Relaxed crystal structures

PuRu (Pm-3m), relaxed in PBE:
{"group": "Pm-3m", "cell": {"a": 3.384}, "sites": [["Pu", "1a", 0, 0, 0], ["Ru", "1b", 0.5, 0.5, 0.5]]}

Pu5Ru3 (I4/mcm), relaxed in PBE:
{"group": "I4/mcm", "cell": {"a": 10.788, "c": 5.895}, "sites": [["Pu", "4b", 0, 0.5, 0.25], ["Pu", "16k", 0.0856, 0.2155, 0], ["Ru", "4a", 0, 0, 0.25], ["Ru", "8h", 0.1603, 0.6603, 0]]}

Pu3Ru (Pnma), relaxed in PBE:
{"group": "Pnma", "cell": {"a": 7.018, "b": 9.491, "c": 5.98}, "sites": [["Pu", "4c", 0.0351, 0.25, 0.8677], ["Pu", "8d", 0.1812, 0.06, 0.3406], ["Ru", "4c", 0.8869, 0.25, 0.4432]]}

Pu2MgRu (I4/mmm), relaxed in PBE:
{"group": "I4/mmm", "cell": {"a": 5.182, "c": 6.498}, "sites": [["Pu", "4d", 0, 0.5, 0.25], ["Mg", "2a", 0, 0, 0], ["Ru", "2b", 0, 0, 0.5]]}

Pu2RuPd (P4/mmm), relaxed in PBE:
{"group": "P4/mmm", "cell": {"a": 3.352, "c": 14.644}, "sites": [["Pu", "1a", 0, 0, 0], ["Pu", "2g", 0, 0, 0.2362], ["Pu", "1b", 0, 0, 0.5], ["Ru", "2h", 0.5, 0.5, 0.1192], ["Pd", "2h", 0.5, 0.5, 0.3692]]}

Pu2RuAg (P4/mmm), relaxed in PBE:
{"group": "P4/mmm", "cell": {"a": 3.281, "c": 16.134}, "sites": [["Pu", "1a", 0, 0, 0], ["Pu", "2g", 0, 0, 0.2197], ["Pu", "1b", 0, 0, 0.5], ["Ru", "2h", 0.5, 0.5, 0.1115], ["Ag", "2h", 0.5, 0.5, 0.3623]]}

Pu2RuCd (P4/mmm), relaxed in PBE:
{"group": "P4/mmm", "cell": {"a": 3.259, "c": 17.097}, "sites": [["Pu", "1a", 0, 0, 0], ["Pu", "2g", 0, 0, 0.2089], ["Pu", "1b", 0, 0, 0.5], ["Ru", "2h", 0.5, 0.5, 0.1054], ["Cd", "2h", 0.5, 0.5, 0.3576]]}

Pu2MgRu (P4/mmm), relaxed in PBE:
{"group": "P4/mmm", "cell": {"a": 3.251, "c": 17.481}, "sites": [["Pu", "1a", 0, 0, 0], ["Pu", "2g", 0, 0, 0.2045], ["Pu", "1b", 0, 0, 0.5], ["Ru", "2h", 0.5, 0.5, 0.1044], ["Mg", "2h", 0.5, 0.5, 0.3561]]}

Y2PuRu (P4/mmm), relaxed in PBE:
{"group": "P4/mmm", "cell": {"a": 3.419, "c": 8.794}, "sites": [["Y", "2h", 0.5, 0.5, 0.1888], ["Ru", "1a", 0, 0, 0], ["Pu", "1b", 0, 0, 0.5]]}

Pu2RuHg (P4/mmm), relaxed in PBE:
{"group": "P4/mmm", "cell": {"a": 3.282, "c": 16.757}, "sites": [["Pu", "1a", 0, 0, 0], ["Pu", "2g", 0, 0, 0.2118], ["Pu", "1b", 0, 0, 0.5], ["Ru", "2h", 0.5, 0.5, 0.1063], ["Hg", "2h", 0.5, 0.5, 0.3591]]}
